Relaxed structures: Im-3m V(111) on Fm-3m Rb2PtCl6(111)

3 cells of V(111) on 1 of Rb2PtCl6(111), with [11-2] along [10-1]; the film is strained by −4.7% and −4.7% in the plane and +6.8% along its normal. The learned potential PET-MAD placed the film on the substrate, for up to three pairs of terminations. DFT then relaxed up to 6 Å on each side of the interface, with the rest of the substrate held and the rest of the film rigid, and the same atoms of each slab alone.

The interface (Cl24Pt4Rb8V42), relaxed in r2SCAN+rVV10:
78
Lattice="6.9548 0 0 -3.4774 6.0231 0 0 0 48" pbc="T T F"
Cl 1.659 0.958 6.974
Cl 5.301 0.956 6.974
Cl 3.479 4.114 6.971
Rb 0.005 4.013 7.076
Pt 0.004 0.002 8.315
Cl 0.001 1.897 9.685
Cl -1.833 5.077 9.684
Cl 1.839 5.073 9.682
Rb 3.481 2.01 9.783
Rb 0 0 12.625
Cl 3.477 0.103 12.698
Cl 1.828 2.96 12.698
Cl 5.127 2.96 12.698
Pt 3.477 2.008 14.045
Cl 1.828 1.055 15.391
Cl 5.127 1.055 15.391
Cl 3.477 3.913 15.391
Rb 0 4.015 15.464
Rb 3.477 2.008 18.303
Cl 0 2.111 18.376
Cl -1.65 4.968 18.376
Cl 1.65 4.968 18.376
Pt 0 4.015 19.723
Rb 0 0 21.143
Cl -1.65 3.063 21.07
Cl 1.65 3.063 21.07
Cl 0 5.92 21.07
Rb -0.057 4.019 23.772
Cl 1.838 0.933 23.89
Cl 5.368 1.038 24.253
Cl 3.215 4.169 24.435
Pt 3.246 6.012 25.775
Rb 3.201 1.756 26.415
Cl -0.188 1.933 27.12
Cl -2.635 4.728 27.469
Cl 0.877 5.23 28.067
V -1.217 5.384 29.382
V -0.147 1.624 29.459
V 2.842 4.261 29.452
V 1.529 5.907 30.266
V 1.782 1.748 30.363
V -1.855 3.591 30.405
V 0.48 3.762 31.163
V 3.94 1.744 31.332
V -3.03 5.772 31.256
V 2.753 3.792 32.116
V -0.695 5.722 32.121
V -0.65 1.757 32.159
V 1.649 1.742 33.038
V -1.847 3.755 33.048
V 1.62 5.774 33.043
V 3.95 1.745 33.994
V 0.48 3.765 33.992
V -3.007 5.767 34.001
V -0.67 1.756 34.917
V 2.794 3.759 34.919
V -0.679 5.76 34.926
V 1.644 1.754 35.844
V -1.833 3.762 35.844
V 1.644 5.77 35.844
V 3.963 1.755 36.756
V 0.485 3.763 36.756
V -2.992 5.77 36.756
V -0.674 1.756 37.67
V 2.804 3.763 37.67
V -0.674 5.771 37.67
V 1.646 1.756 38.582
V -1.831 3.764 38.582
V 1.646 5.772 38.582
V 3.965 1.755 39.588
V 0.487 3.763 39.588
V -2.99 5.77 39.588
V -0.669 1.753 40.28
V 2.809 3.76 40.28
V -0.669 5.768 40.28
V 1.64 1.753 41.126
V -1.838 3.761 41.126
V 1.64 5.769 41.126

The strained slab of Im-3m V(111) alone (V42), relaxed in r2SCAN+rVV10:
42
Lattice="6.9548 0 0 -3.4774 6.0231 0 0 0 25.6" pbc="T T F"
V 0.098 1.758 6.952
V 2.503 4.385 6.952
V -0.974 5.156 6.951
V 1.871 1.759 7.712
V -1.859 3.621 7.713
V 1.618 5.921 7.712
V 0.543 3.767 8.635
V -2.934 5.774 8.636
V 4.018 1.756 8.855
V -0.59 1.756 9.601
V 2.846 3.788 9.601
V -0.631 5.748 9.604
V 1.701 1.76 10.482
V -1.774 3.769 10.478
V 1.703 5.774 10.482
V 4.021 1.76 11.435
V 0.544 3.766 11.438
V -2.935 5.775 11.438
V -0.608 1.762 12.367
V 2.859 3.776 12.367
V -0.62 5.767 12.372
V 1.706 1.766 13.296
V -1.772 3.773 13.296
V 1.705 5.781 13.296
V 4.024 1.767 14.208
V 0.547 3.774 14.208
V -2.931 5.782 14.208
V -0.612 1.767 15.122
V 2.865 3.775 15.122
V -0.612 5.782 15.122
V 1.708 1.768 16.034
V -1.77 3.775 16.034
V 1.708 5.783 16.034
V 4.026 1.766 17.04
V 0.549 3.774 17.04
V -2.928 5.782 17.04
V -0.607 1.764 17.732
V 2.87 3.772 17.732
V -0.607 5.779 17.732
V 1.701 1.765 18.578
V -1.776 3.772 18.578
V 1.701 5.78 18.578
